Relaxed surfaces of HoLiGe (P-62m)

Miller indices refer to the conventional cell with roughly a = 7.0 Å, c = 4.2 Å. A slab's termination, or an adsorbate's site, needn't be the most stable one. Unless it was free, the lattice is the bulk crystal's, which may come from another functional.

A (11-21) slab (12 Ge, 12 Ho and 12 Li atoms), relaxed in r2SCAN with the first 18 atoms held:
36
Lattice="8.1842 0 0 -0.8423 8.1407 0 0 0 24.8662" pbc="T T F"
Ge 5.175 2.714 10.366
Ge 2.167 5.427 10.366
Ho 3.629 0.185 10.573
Ho -0.19 3.629 10.573
Li 6.782 0.56 10.994
Li -0.141 6.803 10.994
Ho 4.986 5.528 11.299
Ge 1.083 1.201 11.713
Li 2.868 3.18 11.805
Ge 7.342 5.116 13.061
Ge 4.333 7.829 13.061
Ho 5.796 2.587 13.269
Ho 1.977 6.031 13.269
Li 2.868 1.065 13.689
Li 0.764 2.962 13.689
Ho 7.152 7.93 13.995
Ge 3.25 3.603 14.409
Li 5.034 5.582 14.501
Ge 3.199 0.324 7.733
Ge -0.007 3.216 7.733
Ho 5.945 1.228 7.949
Ho 0.61 6.04 7.949
Li 5.987 4.452 8.305
Li 3.812 6.414 8.305
Ho 2.679 2.97 8.684
Li 0.697 0.772 8.959
Ge 6.228 6.906 9.035
Ge 7.359 2.145 15.812
Ge 1.376 7.54 15.812
Ho 5.049 0.257 15.893
Ho -0.264 5.049 15.893
Ho 1.885 2.09 16.412
Li 5.21 3.661 16.454
Li 3.106 5.559 16.454
Ge 5.594 6.202 16.841
Li 7.221 8.007 17.24

A (11-21) slab (24 Ge, 24 Ho and 24 Li atoms), relaxed in r2SCAN with the first 30 atoms held:
72
Lattice="8.1842 0 0 1.6845 16.2814 0 0 0 26.1226" pbc="T T F"
Ge 5.175 0.311 11.622
Ge 8.184 3.025 11.622
Ge 6.018 8.452 11.622
Ge 9.026 11.166 11.622
Ho 2.819 2.109 11.829
Ho 6.638 5.554 11.829
Ho 3.661 10.25 11.829
Ho 7.481 13.694 11.829
Li 1.606 5.179 12.25
Li 3.71 7.076 12.25
Li 2.449 13.319 12.25
Li 4.552 15.216 12.25
Ho 7.994 0.21 12.555
Ho 8.837 8.351 12.555
Ge 4.092 4.537 12.97
Ge 4.934 12.678 12.97
Li 5.877 2.559 13.061
Li 6.719 10.699 13.061
Ge 2.167 0.623 14.318
Ge 8.184 6.05 14.318
Ge 3.009 8.763 14.318
Ge 9.026 14.19 14.318
Ho 0.621 3.151 14.525
Ho 5.828 7.848 14.525
Ho 1.463 11.292 14.525
Ho 6.67 15.988 14.525
Li 3.773 2.776 14.946
Li 5.877 4.673 14.946
Li 4.615 10.917 14.946
Li 6.719 12.814 14.946
Li 2.148 15.793 7.666
Ge 2.97 2.486 8.949
Ge 7.106 13.575 8.949
Ge 6.196 5.424 8.979
Ge 3.841 10.664 8.975
Ho 0.748 4.508 9.197
Ho 4.46 7.835 9.212
Ho 1.602 12.582 9.237
Ho 5.387 16.011 9.218
Li 7.659 7.467 9.557
Li 1.659 9.405 9.555
Li 0.788 1.365 9.683
Li 8.459 15.631 9.688
Ho 5.708 2.759 9.893
Ho 6.523 10.902 9.934
Li 3.701 4.96 10.211
Li 4.553 13.115 10.15
Ge 2.742 15.13 10.188
Ge 1.892 6.963 10.284
Ho 3.611 14.152 15.342
Ho 2.752 6.015 15.41
Li 8.884 8.297 15.628
Li 8.014 0.192 15.675
Ge 7.104 10.301 15.844
Ge 6.151 2.22 15.945
Ge 2.077 3.539 16.987
Ge 5.286 6.436 16.993
Ho 2.777 0.739 17.144
Ho 8.001 5.423 17.144
Ge 3.01 11.753 17.078
Ge 6.063 14.501 17.072
Ho 3.635 8.862 17.156
Ho 8.87 13.608 17.157
Li 7.005 8.303 17.745
Ho 5.705 11.83 17.743
Li 6.11 0.191 17.773
Li 8.188 2.069 17.758
Ho 4.665 3.895 17.813
Li 9.093 10.185 17.757
Ge 1.346 7.577 17.937
Ge 2.115 15.81 18.006
Li 3.717 14.043 18.52

A (11-20) slab (9 Ge, 9 Ho and 9 Li atoms), relaxed in r2SCAN with the first 9 atoms held:
27
Lattice="4.2109 0 0 0 12.1551 0 0 0 24.8109" pbc="T T F"
Li 0 6.078 11.179
Ho 2.105 3.506 11.33
Ho 2.105 8.649 11.33
Ho 2.105 0 12.275
Ge 0 2.026 12.814
Ge 2.105 6.078 12.814
Ge 0 10.129 12.814
Li 0 4.661 13.632
Li 0 7.494 13.632
Li 0 0 7.688
Ho 2.105 2.484 7.909
Ho 2.105 9.671 7.909
Ho 2.105 6.078 8.919
Ge 0 4.013 9.114
Ge 0 8.142 9.114
Ge 2.105 0 9.287
Li 0 1.419 10.137
Li 0 10.736 10.137
Li 0 0 14.649
Ho 2.105 2.584 14.928
Ho 2.105 9.572 14.928
Ho 2.105 6.078 15.971
Ge 2.105 0 16.206
Ge 0 4.115 16.2
Ge 0 8.04 16.2
Li 0 1.549 17.213
Li 0 10.606 17.213

A (10-11) slab (18 Ge, 18 Ho and 18 Li atoms), relaxed in r2SCAN with the first 20 atoms held:
54
Lattice="8.1842 0 0 2.1665 12.6801 0 0 0 25.7237" pbc="T T F"
Li 1.465 2.506 11.131
Li 6.641 8.846 11.131
Ho 4.523 3.79 11.397
Ho 9.698 10.13 11.397
Li 6.641 6.13 11.938
Li 3.632 12.47 11.938
Ge 7.342 3.484 12.285
Ge 4.333 9.824 12.285
Ge 3.25 1.542 12.862
Ho 1.514 5.2 12.862
Ge 8.425 7.882 12.862
Ho 6.689 11.54 12.862
Ge 4.333 5.94 13.439
Ge 9.508 12.28 13.439
Li 5.735 1.817 13.786
Li 2.727 8.157 13.786
Ho 0.704 1.977 14.326
Ho 5.879 8.317 14.326
Li 3.632 3.534 14.592
Li 8.807 9.874 14.592
Li 7.224 1.397 7.716
Ho 2.591 2.674 8.233
Ho 7.769 8.942 8.244
Li 4.524 5.237 8.415
Li 9.732 11.353 8.541
Ge 5.281 2.625 8.817
Ge 2.249 8.879 8.875
Ge 1.027 0.528 9.281
Ge 6.252 6.891 9.403
Ho 7.541 4.301 9.506
Ho 4.543 10.503 9.465
Ge 2.177 4.851 9.935
Ge 7.346 11.196 9.916
Li 3.644 0.687 10.228
Li 8.854 7.071 10.301
Ho 6.717 0.971 10.825
Ho 3.746 7.294 10.788
Ho 6.672 4.804 14.94
Ho 3.658 11.164 14.893
Li 3.609 0.701 15.446
Li 8.831 7.029 15.471
Ge 1.382 4.46 15.795
Ge 6.521 10.819 15.802
Ho 8.745 12.645 16.222
Ge 5.376 2.61 16.337
Ho 3.677 6.206 16.253
Ge 2.445 8.953 16.427
Ge 1.121 0.645 16.9
Ge 6.39 6.965 16.856
Li 4.898 9.064 17.178
Li 7.775 2.89 17.311
Ho 2.818 2.741 17.489
Ho 7.987 9.089 17.482
Li 3.009 11.044 18

A (20-21) slab (30 Ge, 30 Ho and 30 Li atoms), relaxed in r2SCAN with the first 28 atoms held:
90
Lattice="10.9624 0 0 -4.4925 13.2971 0 0 0 27.6607" pbc="T T F"
Ho 9.038 4.621 11.745
Ho 6.791 11.269 11.745
Ge 0.989 4.038 11.777
Ge -1.258 10.686 11.777
Li 5.946 3.735 12.598
Li 3.7 10.384 12.598
Ge 0.989 0.334 13.42
Ge -1.258 6.983 13.42
Ho 2.952 2.564 13.451
Ho 0.705 9.213 13.451
Li 5.946 1.146 13.747
Li 3.7 7.794 13.747
Ge 8.087 2.732 13.83
Ho 6.791 6.568 13.83
Ge 5.841 9.381 13.83
Ho 4.545 13.216 13.83
Li -0.211 2.769 13.914
Li -2.457 9.418 13.914
Ge 4.224 5.131 14.241
Ho 1.31 5.714 14.209
Ge 1.977 11.779 14.241
Ho -0.936 12.362 14.209
Li 9.181 4.828 15.062
Li 6.935 11.477 15.062
Ge 4.224 1.427 15.884
Ho 6.186 3.657 15.916
Ge 1.977 8.076 15.884
Ho 3.94 10.306 15.916
Li -0.391 1.481 7.762
Ge 3.332 4.925 8.5
Ge 1.058 11.508 8.533
Li 4.011 0.413 8.766
Li 8.275 5.541 8.751
Ho 5.112 7.109 8.843
Li 1.827 7.203 8.812
Ho 7.246 0.453 8.915
Ho -1.884 10.915 8.904
Li 5.948 12.085 8.86
Ho 0.39 4.525 8.961
Ge 1.449 0.233 9.058
Ge -0.758 7.046 9.097
Ge 8.711 2.944 9.165
Ho 5.774 3.666 9.348
Ge 6.366 9.61 9.343
Ho 3.51 10.288 9.405
Li 2.671 2.587 9.924
Li 0.44 9.24 10.036
Ho -0.295 1.463 10.936
Ho -2.56 8.108 10.948
Ge 6.455 5.875 10.983
Ge 4.191 12.547 11.002
Ge 4.888 1.648 11.192
Li 2.691 0.03 11.282
Li 0.442 6.707 11.335
Ge 2.623 8.299 11.282
Ho 3.497 5.466 11.377
Ho 1.245 12.095 11.403
Li 7.529 1.742 11.526
Li 5.268 8.381 11.531
Li 9.125 2.278 16.129
Li 6.909 8.94 16.131
Ho 1.375 1.032 16.263
Li 3.025 3.881 16.331
Ho -0.877 7.685 16.276
Ge 0.3 3.808 16.435
Ge -1.884 10.473 16.418
Li 0.819 10.505 16.37
Ho 6.806 0.155 16.723
Ge 7.478 6.227 16.675
Ho 4.576 6.819 16.713
Ge 5.233 12.894 16.66
Li 1.484 5.893 17.635
Li -0.708 12.554 17.729
Ho -1.612 4.87 18.302
Ge 5.296 9.243 18.32
Ho -3.813 11.526 18.269
Ge 7.446 2.524 18.496
Ge 3.78 4.889 18.564
Ge 1.676 11.41 18.597
Ho 4.403 2.187 18.697
Ho 10.107 1.424 18.752
Ho 7.838 8.038 18.798
Ho 2.336 8.633 18.757
Li 4.117 11.459 18.802
Li 1.649 3.452 18.872
Li 6.227 4.871 18.914
Li -0.486 9.999 18.876
Ge 1.85 0.71 19.147
Ge -0.39 7.324 19.143
Li 6.848 0.221 19.898

A (21-31) slab (18 Ge, 18 Ho and 18 Li atoms), relaxed in r2SCAN with the first 22 atoms held:
54
Lattice="8.1842 0 0 1.3243 10.8821 0 0 0 27.1293" pbc="T T F"
Li 2.025 9.742 11.325
Ge 1.083 1.498 11.393
Ge 7.342 5.624 11.729
Ho 1.977 6.563 11.703
Ho 7.152 8.582 11.936
Ho 5.796 3.225 12.556
Li 0.764 3.693 12.871
Li 5.034 6.432 13.008
Ge 5.175 0.366 13.074
Li 2.868 1.855 13.341
Ge 3.25 4.493 13.41
Ge 1.324 8.619 13.746
Ho 4.143 9.558 13.72
Ho 7.994 0.695 13.953
Ho 7.963 6.221 14.573
Li 2.931 6.688 14.888
Li 7.201 9.427 15.025
Ge 7.342 3.361 15.09
Li 5.034 4.85 15.358
Ge 5.416 7.488 15.426
Ho 4.986 1.671 15.736
Ge 2.167 0.732 15.762
Ge 4.427 10.604 7.729
Ho 5.81 0.501 7.807
Ho 2.887 2.594 8.114
Ho 2.78 8.226 8.547
Li 5.928 8.663 8.787
Li 0.734 0.39 8.932
Ge 2.177 5.297 8.948
Li 8.148 6.751 9.253
Ge 8.4 9.323 9.348
Ge 5.293 2.624 9.637
Ho 8.064 3.605 9.769
Ho 4.855 5.503 10.118
Ho 3.644 0.244 10.594
Li 6.81 0.684 10.852
Ge 4.321 8.239 10.981
Li 2.838 3.429 11.063
Ho 1.937 3.646 16.153
Ho 1.892 9.216 16.661
Li 8.088 1.512 16.897
Li 5.17 9.668 16.897
Ge 1.226 6.346 17.124
Ge 7.64 10.617 17.292
Li 7.273 8.03 17.542
Ho 7.166 4.564 17.724
Ho 3.973 6.694 17.847
Ge 4.356 3.752 17.857
Ho 2.833 1.196 18.57
Li 6.135 1.912 18.881
Ge 3.602 9.29 18.935
Ge 0.461 2.61 19.055
Li 2.062 4.522 19.179
Li 1.347 10.784 19.415

A (30-31) slab (18 Ge, 18 Ho and 18 Li atoms), relaxed in r2SCAN with the first 20 atoms held:
54
Lattice="7.0178 0 0 3.5089 14.0185 0 0 0 26.1652" pbc="T T F"
Ho 5.533 10.601 11.193
Li 7.835 8.203 11.321
Ho 2.969 5.692 11.685
Ge 7.018 5.692 11.685
Li 0.818 3.181 12.048
Ho 5.533 0.782 12.176
Ge 3.509 2.916 12.597
Li 5.382 7.589 12.597
Ge 3.509 12.262 12.597
Ho 2.024 0.377 13.018
Li 7.835 11.998 13.147
Ho 2.969 9.486 13.51
Ge 7.018 9.486 13.51
Li 7.835 6.975 13.874
Ho 5.533 4.577 14.002
Ge 7.018 2.038 14.423
Ge 3.509 6.711 14.423
Li 5.382 11.384 14.423
Ho 2.024 4.172 14.844
Li 4.327 1.774 14.972
Li 0.738 0.513 7.803
Ho 6.541 11.848 8.1
Ge 3.744 11.994 8.144
Li 4.425 9.587 8.351
Ho 1.992 7.225 8.771
Ge 3.458 4.806 8.916
Ge 6.971 9.215 8.972
Li 9.107 13.887 9.12
Li 7.869 4.193 9.388
Ho 5.457 6.792 9.498
Ho 3.012 2.053 9.919
Ge 7.181 1.757 10.037
Ho 9.115 10.977 10.256
Li 4.464 13.352 10.275
Ge 7.047 13.16 10.611
Li 5.444 3.751 10.673
Ge 3.522 8.456 10.772
Ho 9.967 13.321 15.315
Ge 6.974 13.29 15.42
Li 7.77 10.811 15.596
Ho 5.516 8.395 15.867
Ge 3.453 10.471 16.151
Ge 7.03 5.772 16.315
Li 1.885 1.192 16.392
Ho 8.822 8.083 16.559
Li 4.492 5.536 16.761
Ge 3.642 3.213 16.984
Ho 6.437 2.903 17.12
Ho 5.386 12.04 17.544
Li 4.307 0.741 17.681
Ge 6.987 9.737 17.95
Li 1.946 4.826 17.989
Ge 6.933 0.104 18.068
Ho 8.985 11.657 18.205
